Relaxed surfaces of Hf3GaC (Cmcm)

Miller indices refer to the conventional cell with roughly a = 3.4 Å, b = 11.4 Å, c = 8.9 Å. A slab's termination, or an adsorbate's site, needn't be the most stable one. Unless it was free, the lattice is the bulk crystal's, which may come from another functional.

A (010) slab (6 C, 6 Ga and 18 Hf atoms), relaxed in r2SCAN:
30
Lattice="3.3658 0 0 0 8.88 0 0 0 32.0583" pbc="T T F"
Ga 0 6.66 7.653
Hf 1.683 4.819 8.876
Hf 1.683 8.501 8.876
Hf 0 2.22 9.921
C 0 0.015 10.345
C 0 4.425 10.345
Hf 0 6.66 10.886
Hf 1.683 0.39 11.846
Hf 1.683 4.05 11.846
Ga 0 2.22 13.214
Ga 1.683 6.66 13.161
Hf 0 4.846 14.563
Hf 0 8.474 14.563
Hf 1.683 2.22 15.49
C 1.683 0 16.029
C 1.683 4.44 16.029
Hf 1.683 6.66 16.569
Hf 0 0.406 17.495
Hf 0 4.034 17.495
Ga 0 6.66 18.844
Ga 1.683 2.22 18.897
Hf 1.683 4.83 20.212
Hf 1.683 8.49 20.212
Hf 0 2.22 21.173
C 0 4.455 21.713
C 0 8.865 21.713
Hf 0 6.66 22.137
Hf 1.683 0.379 23.183
Hf 1.683 4.061 23.183
Ga 0 2.22 24.405

A (010) slab (6 C, 6 Ga and 18 Hf atoms), relaxed in r2SCAN with the first 14 atoms held:
30
Lattice="3.3658 0 0 0 8.88 0 0 0 30.6641" pbc="T T F"
Hf 1.683 0.408 11.822
Hf 1.683 4.032 11.822
Ga 0 2.22 13.216
Ga 1.683 6.66 13.171
Hf 0 4.848 14.565
Hf 0 8.472 14.565
Hf 1.683 2.22 15.488
C 1.683 0 16.029
C 1.683 4.44 16.029
Hf 1.683 6.66 16.57
Hf 0 0.408 17.493
Hf 0 4.032 17.493
Ga 0 6.66 18.842
Ga 1.683 2.22 18.887
Ga 0 6.66 7.597
Ga 1.683 2.22 7.765
Hf 1.683 4.854 8.863
Hf 1.683 8.466 8.863
Hf 0 2.22 9.895
C 0 4.45 10.354
C 0 8.869 10.354
Hf 0 6.66 10.897
Hf 1.683 4.852 20.227
Hf 1.683 8.467 20.227
Hf 0 2.22 21.105
C 0 0.006 21.751
C 0 4.434 21.751
Hf 0 6.66 22.204
Hf 1.683 0.547 23.07
Hf 1.683 3.893 23.07

A (011) slab (6 C, 6 Ga and 18 Hf atoms), relaxed in r2SCAN:
30
Lattice="3.3658 0 0 0 14.4051 0 0 0 24.8212" pbc="T T F"
Hf 0 13.41 7.68
Hf 1.683 10.839 7.787
Hf 0 2.993 8.433
C 1.683 4.387 8.775
Ga 1.683 0.805 8.935
Ga 1.683 8.121 8.898
C 0 11.669 8.985
Hf 0 5.834 9.392
Hf 1.683 12.56 10.247
Hf 0 9.879 10.371
Hf 1.683 3.509 10.971
Hf 0 0.802 11.197
Hf 1.683 7.524 11.778
Ga 0 5.301 12.296
C 1.683 1.729 12.411
C 0 8.931 12.411
Ga 0 12.561 12.525
Hf 1.683 10.338 13.043
Hf 0 2.655 13.625
Hf 1.683 14.353 13.851
Hf 0 7.983 14.451
Hf 1.683 5.302 14.574
Hf 0 12.028 15.429
C 0 6.193 15.836
Ga 1.683 2.652 15.886
Ga 1.683 9.742 15.923
C 1.683 13.475 16.047
Hf 0 0.464 16.388
Hf 1.683 7.023 17.035
Hf 0 4.452 17.142

A (130) slab (10 C, 10 Ga and 30 Hf atoms), relaxed in r2SCAN:
50
Lattice="7.5929 0 0 0 8.88 0 0 0 26.2832" pbc="T T F"
Ga 2.056 6.66 7.483
Hf 7.497 4.837 7.936
Hf 4.878 6.66 7.904
Hf 7.497 8.483 7.936
C 5.375 0.011 8.108
C 5.375 4.429 8.108
Hf 3.177 0.419 8.434
Ga 0.993 2.22 8.407
Hf 3.177 4.021 8.434
Hf 5.78 2.22 8.665
Ga 7.542 6.66 10.016
Hf 2.784 6.66 10.239
Hf 5.358 4.864 10.395
Hf 5.358 8.456 10.395
C 3.118 0.011 10.619
C 3.118 4.429 10.619
Hf 0.911 0.449 10.845
Hf 0.911 3.991 10.845
Hf 3.575 2.22 10.954
Ga 6.338 2.22 11.346
Ga 5.235 6.66 12.567
Hf 3.083 4.816 12.82
Hf 0.485 6.66 12.791
Hf 3.083 8.503 12.82
C 0.879 0 13.142
C 0.879 4.44 13.142
Hf 6.268 0.376 13.463
Hf 1.273 2.22 13.492
Hf 6.268 4.064 13.463
Ga 4.116 2.22 13.716
Ga 3.013 6.66 14.937
Hf 5.776 6.66 15.33
Hf 0.847 4.889 15.438
Hf 0.847 8.431 15.438
C 6.233 4.451 15.664
C 6.233 8.869 15.664
Hf 3.993 0.424 15.888
Hf 3.993 4.016 15.888
Hf 6.567 2.22 16.044
Ga 1.808 2.22 16.267
Hf 3.57 6.66 17.618
Hf 6.173 4.859 17.849
Hf 6.173 8.461 17.849
Ga 0.765 6.66 17.876
C 3.976 4.451 18.175
C 3.976 8.869 18.175
Hf 1.854 0.397 18.347
Hf 1.854 4.043 18.347
Hf 4.473 2.22 18.379
Ga 7.295 2.22 18.801

A (001) slab (4 C, 4 Ga and 12 Hf atoms), relaxed in r2SCAN with the first 10 atoms held:
20
Lattice="3.3658 0 0 1.6829 5.6712 0 0 0 30.948" pbc="T T F"
Ga 3.366 2.858 11.94
Hf 1.683 5.13 11.94
Hf 1.683 1.464 13.752
C 0 0 14.16
Hf 3.366 4.208 14.568
Hf 3.366 0.541 16.38
Ga 1.683 2.813 16.38
Hf 3.366 4.208 18.192
C 0 0 18.6
Hf 1.683 1.464 19.008
Ga 1.683 2.793 7.45
Hf 3.366 0.497 7.618
Hf 3.366 4.186 9.276
C 3.366 0.002 9.746
Hf 1.683 1.453 10.154
Ga 3.366 2.833 20.84
Hf 1.683 5.119 20.814
Hf 1.683 1.388 22.639
C 1.683 5.59 23.125
Hf 3.366 4.142 23.381

A (150) slab (12 C, 12 Ga and 36 Hf atoms), relaxed in r2SCAN:
60
Lattice="8.88 0 0 0 10.1473 0 0 0 25.3831" pbc="T T F"
Ga 2.22 5.45 7.583
Hf 6.66 1.388 7.729
Hf 0.424 3.258 7.81
Hf 4.016 3.258 7.81
C 0.021 1.055 7.981
C 4.419 1.055 7.981
Hf 4.823 9.064 8.285
Hf 8.497 9.064 8.285
Ga 6.66 6.883 8.512
Hf 2.22 0.786 8.622
Ga 2.22 8.089 8.848
Hf 6.66 4.038 9.426
Hf 0.4 6.03 9.625
Hf 4.04 6.03 9.625
C 4.446 3.831 9.879
C 8.874 3.831 9.879
Hf 4.847 1.584 10.213
Hf 8.473 1.584 10.213
Hf 2.22 3.465 10.328
Ga 6.66 9.535 10.311
Ga 2.22 0.854 11.345
Hf 6.66 6.903 11.392
Hf 0.459 8.775 11.409
Hf 3.981 8.775 11.409
C 0.014 6.585 11.769
C 4.426 6.585 11.769
Hf 4.825 4.366 12.031
Hf 8.495 4.366 12.031
Ga 6.66 2.238 12.253
Hf 2.22 6.289 12.295
Ga 2.22 3.604 13.13
Hf 6.66 9.7 13.088
Hf 0.385 1.476 13.352
Hf 4.055 1.476 13.352
C 4.454 9.404 13.614
C 8.866 9.404 13.614
Ga 6.66 4.988 14.038
Hf 4.899 7.214 13.975
Hf 8.421 7.214 13.975
Hf 2.22 9.086 13.991
Hf 6.66 2.377 15.055
Ga 2.22 6.454 15.072
Hf 0.407 4.257 15.17
Hf 4.033 4.257 15.17
C 0.006 2.011 15.504
C 4.434 2.011 15.504
Hf 4.84 9.959 15.758
Hf 8.48 9.959 15.758
Hf 2.22 1.804 15.957
Ga 6.66 7.9 16.535
Hf 6.66 5.055 16.761
Ga 2.22 9.106 16.871
Hf 0.383 6.925 17.098
Hf 4.057 6.925 17.098
C 4.461 4.786 17.402
C 8.859 4.786 17.402
Hf 4.864 2.583 17.573
Hf 8.456 2.583 17.573
Hf 2.22 4.454 17.654
Ga 6.66 0.392 17.8
